Relaxed structures from a DFT study of the aqueous cleavage of the Ta-O bond of TaO(OH)2-OTaO(OH)2 (a cluster model of Ta2O5) by acetic acid; 3 further explicit waters

They can include metastable forms and fragments. Learned potentials proposed many of the starting structures.

The reactants' complex (2 C, 14 H, 12 O and 2 Ta atoms, singlet), relaxed in B3LYP-D4 in a continuum of water:
30
pbc="F F F"
O -0.124 2.244 -0.26
Ta 0.081 1.536 1.624
O -1.553 2.433 2.171
O -0.041 0.318 3.228
O 1.4 0.323 0.954
Ta 1.905 -1.486 0.372
O 3.545 -1.9 0.883
O 0.954 -1.903 2.346
O 1.018 -3.171 -0.099
O -1.873 -0.143 -1.81
C -0.946 0.013 -2.608
C -0.861 -0.698 -3.925
O 0.074 0.812 -2.361
O 2.263 -0.887 -1.451
O -1.37 -0.042 0.809
O 1.24 2.894 2.336
H -2.503 2.26 2.16
H -0.826 0.343 3.794
H 0.366 -2.671 2.416
H 0.058 -3.203 -0.228
H -0.036 1.354 -1.486
H -1.757 -1.304 -4.097
H 0.032 -1.343 -3.919
H -0.73 0.035 -4.735
H 1.606 -0.325 -1.901
H -0.831 2.89 -0.41
H -2.208 -0.138 1.286
H -1.592 0 -0.161
H 2.207 2.873 2.276
H 0.503 -1.114 2.795

The products' complex (2 C, 14 H, 12 O and 2 Ta atoms, singlet), relaxed in B3LYP-D4 in a continuum of water:
30
pbc="F F F"
O -3.241 -0.267 -2.417
Ta -3.178 0.419 -0.609
O -1.745 -1.264 -0.34
O -4.603 -0.718 0.032
O -2.464 0.947 1.053
Ta 1.314 0.678 1.261
O 0.816 1.826 -0.009
O -0.23 0.955 2.475
O 0.539 -1.116 0.877
O 3.005 -0.139 0.34
C 3.381 -1.236 -0.251
C 4.75 -1.192 -0.874
O 2.668 -2.252 -0.298
O 2.597 1.559 2.444
O -1.367 1.455 -1.387
O -4.227 1.993 -0.995
H -1.606 -1.855 -1.096
H -4.805 -0.818 0.975
H -1.637 0.957 1.61
H 1.181 -1.73 0.44
H -0.856 -1.185 0.147
H 4.993 -2.143 -1.365
H 5.496 -0.972 -0.094
H 4.791 -0.37 -1.605
H 3.269 1.078 2.95
H -2.569 -0.623 -3.016
H -0.524 1.593 -0.845
H -1.098 1.274 -2.301
H -4.325 2.731 -0.374
H -0.324 0.415 3.275

An intermediate (2 C, 14 H, 12 O and 2 Ta atoms, singlet), relaxed in B3LYP-D4 in a continuum of water:
30
pbc="F F F"
O 0.943 3.157 1.398
Ta -0.111 1.601 1.836
O -1.742 2.576 2.215
O -1.467 -0.157 2.059
O 0.983 0.286 1.032
Ta 1.447 -1.377 0.008
O 2.893 -0.37 -0.851
O -0.24 -2.075 0.899
O 1.494 -2.822 -1.27
O 0.048 -0.477 -1.459
C -0.372 -0.81 -2.644
C -1.302 0.173 -3.308
O -0.043 -1.87 -3.205
O 2.615 -2.204 1.31
O -0.947 1.62 -0.236
O 0.438 1.368 3.669
H -2.662 2.497 1.928
H -2.401 -0.056 1.821
H -1.104 -0.992 1.598
H 0.966 -2.69 -2.102
H 3.097 0.559 -0.672
H -1.563 -0.153 -4.322
H -0.828 1.166 -3.341
H -2.217 0.269 -2.702
H 2.29 -2.814 1.99
H 1.829 3.108 1.007
H -0.632 0.84 -0.784
H -1.904 1.71 -0.36
H 1.17 0.798 3.946
H -0.678 -2.86 0.541

An intermediate (2 C, 14 H, 12 O and 2 Ta atoms, singlet), relaxed in B3LYP-D4 in a continuum of water:
30
pbc="F F F"
O -2.82 -2.56 1.715
Ta -1.855 -0.954 1.3
O -0.639 -1.056 2.887
O -3.045 0.279 2.181
O -0.364 0.352 0.681
Ta 1.797 0.484 0.502
O 1.767 -0.329 2.214
O 1.685 -1.243 -0.52
O 1.751 2.349 1.051
O 1.273 1.282 -1.395
C 0.221 1.627 -2.057
C 0.452 2.124 -3.457
O -0.928 1.555 -1.57
O 3.723 0.545 0.246
O -0.48 -2.444 0.31
O -2.581 -0.673 -0.476
H -0.772 -1.787 3.511
H -3.792 0.699 1.727
H -0.699 0.872 -0.111
H 1.634 3.126 0.486
H 0.902 -0.646 2.614
H -0.492 2.408 -3.937
H 0.948 1.334 -4.043
H 1.135 2.987 -3.429
H 4.214 -0.223 -0.083
H -2.625 -3.491 1.531
H -0.244 -3.222 0.84
H 0.383 -2.054 -0.04
H -2.273 -0.09 -1.189
H 1.725 -1.252 -1.488

A reactant or product on its own (4 H, 7 O and 2 Ta atoms, singlet), relaxed in B3LYP-D4 in a continuum of water:
13
pbc="F F F"
O -0.142 1.44 -2.378
Ta -0.532 1.682 -0.681
O -2.404 2.093 -0.513
O 0.51 3.146 0.005
O -0.118 0.062 0.274
Ta 0.558 -1.716 0.57
O 1.246 -2.305 -0.937
O -0.866 -2.887 1.118
O 1.922 -1.69 1.924
H -3.028 2.115 -1.255
H 1.171 3.635 -0.509
H -1.169 -3.655 0.61
H 2.852 -1.922 1.772

A reactant or product on its own (2 C, 5 H, 5 O and 1 Ta atoms, singlet), relaxed in B3LYP-D4 in a continuum of water:
13
pbc="F F F"
C 1.949 -1.755 0.436
C 0.971 -1.022 -0.436
O 0.9 -1.143 -1.648
O 0.157 -0.21 0.242
Ta -1.196 1.182 -0.117
O -1.155 2.493 1.28
O -0.822 1.958 -1.637
O -2.952 0.431 -0.234
H 2.566 -1.024 0.982
H 1.397 -2.341 1.187
H 2.587 -2.414 -0.164
H -0.912 3.423 1.149
H -3.49 0.423 -1.041
